Relaxed structures: Si0.59375Ge0.375Sn0.03125/Si on Si(001)

Each layer is strained to the substrate's lattice, and an alloy is one quasirandom cell.

Bulk Si0.59375Ge0.375Sn0.03125, strained in its (001) plane (12 Ge, 19 Si and 1 Sn atoms), relaxed in r2SCAN+rVV10:
32
Lattice="7.682 0 0 0 7.682 0 0 0 11.2439" pbc="T T T"
Si 3.876 3.862 0.725
Si 7.654 3.883 0.745
Si 7.661 7.635 0.747
Ge 3.868 7.659 0.727
Si 1.926 3.855 2.054
Si 5.762 3.868 2.123
Si 1.899 7.667 2.08
Si 5.788 7.658 2.149
Ge 1.912 1.924 3.451
Si 5.771 1.932 3.456
Ge 1.916 5.758 3.506
Si 5.765 5.752 3.5
Ge 3.871 1.921 4.877
Ge 7.652 1.951 4.906
Si 7.634 5.735 4.886
Si 3.886 5.762 4.86
Ge 3.848 3.887 6.294
Si 7.667 3.883 6.299
Ge 3.901 7.639 6.297
Ge 7.621 7.642 6.302
Si 1.891 3.943 7.624
Ge 1.922 7.585 7.654
Ge 5.786 3.85 7.769
Si 5.758 7.672 7.794
Sn 1.934 1.954 9.143
Si 5.747 1.904 9.161
Ge 1.912 5.727 9.174
Si 5.767 5.777 9.179
Si 3.869 5.733 10.549
Si 3.954 1.946 10.634
Si 7.652 5.76 10.576
Ge 7.57 1.916 10.663

A superlattice of the two layers (17 Ge, 78 Si and 1 Sn atoms), relaxed in r2SCAN:
96
Lattice="7.682 0 0 0 7.682 0 0 0 33.1619" pbc="T T T"
Si 3.841 3.844 0.706
Si 7.681 3.844 0.705
Ge 3.845 7.681 0.718
Si 7.675 7.681 0.706
Si 5.792 0.004 2.108
Si 5.763 3.84 2.068
Si 1.919 3.852 2.061
Si 1.888 7.673 2.08
Si 5.771 1.935 3.446
Si 5.771 5.749 3.44
Ge 1.91 1.922 3.457
Ge 1.909 5.76 3.501
Si 3.899 5.762 4.83
Ge 3.874 1.921 4.873
Ge 7.647 1.953 4.905
Si 7.621 5.735 4.867
Ge 3.853 3.893 6.284
Si 7.663 3.888 6.292
Ge 3.909 7.632 6.287
Ge 7.614 7.638 6.296
Si 1.891 3.946 7.615
Ge 1.924 7.58 7.647
Ge 5.787 3.85 7.769
Si 5.758 7.67 7.796
Sn 1.935 1.955 9.143
Si 5.747 1.903 9.164
Ge 1.912 5.723 9.174
Si 5.768 5.776 9.181
Si 3.959 1.948 10.64
Si 3.872 5.729 10.55
Si 7.65 5.758 10.581
Ge 7.567 1.915 10.673
Si 3.885 3.865 11.98
Si 7.646 3.887 12.003
Si 7.657 7.629 12.005
Ge 3.871 7.654 11.972
Si 1.928 3.856 13.296
Si 1.905 7.664 13.326
Si 5.761 3.878 13.403
Si 5.782 7.644 13.412
Ge 1.918 1.926 14.688
Si 5.767 1.921 14.711
Ge 1.925 5.754 14.751
Si 5.76 5.759 14.807
Ge 3.865 1.92 16.136
Ge 7.661 1.925 16.145
Si 3.855 5.761 16.166
Si 7.671 5.756 16.163
Si 3.845 3.859 17.534
Si 7.68 3.863 17.54
Si 0 7.66 17.53
Si 3.844 7.662 17.533
Si 1.923 3.845 18.89
Si 5.761 3.847 18.898
Si 1.921 7.678 18.888
Si 5.763 7.675 18.894
Si 1.921 1.92 20.246
Si 5.762 1.919 20.249
Si 1.922 5.762 20.255
Si 5.761 5.762 20.263
Si 0.001 1.921 21.61
Si 3.841 1.92 21.609
Si 0.002 5.762 21.617
Si 3.84 5.763 21.618
Si 0.001 0.002 22.974
Si 3.841 0.002 22.974
Si 0.001 3.84 22.974
Si 3.841 3.839 22.974
Si 1.921 0.002 24.335
Si 5.761 0.002 24.334
Si 1.921 3.84 24.336
Si 5.762 3.84 24.335
Si 1.921 1.92 25.696
Si 5.761 1.92 25.696
Si 1.921 5.763 25.695
Si 5.761 5.763 25.695
Si 0.001 1.919 27.055
Si 3.84 1.921 27.057
Si 0 5.764 27.055
Si 3.841 5.763 27.057
Si 0 0.001 28.419
Si 3.84 0.001 28.419
Si 0.001 3.841 28.41
Si 3.84 3.841 28.418
Si 1.92 0.001 29.782
Si 5.761 0.002 29.779
Si 1.916 3.842 29.776
Si 5.766 3.841 29.771
Si 1.917 1.924 31.14
Si 5.764 1.926 31.139
Si 1.917 5.76 31.14
Si 5.764 5.758 31.132
Si -0.001 1.922 32.508
Si 3.841 1.944 32.491
Si 3.844 5.74 32.486
Si 7.677 5.762 32.503
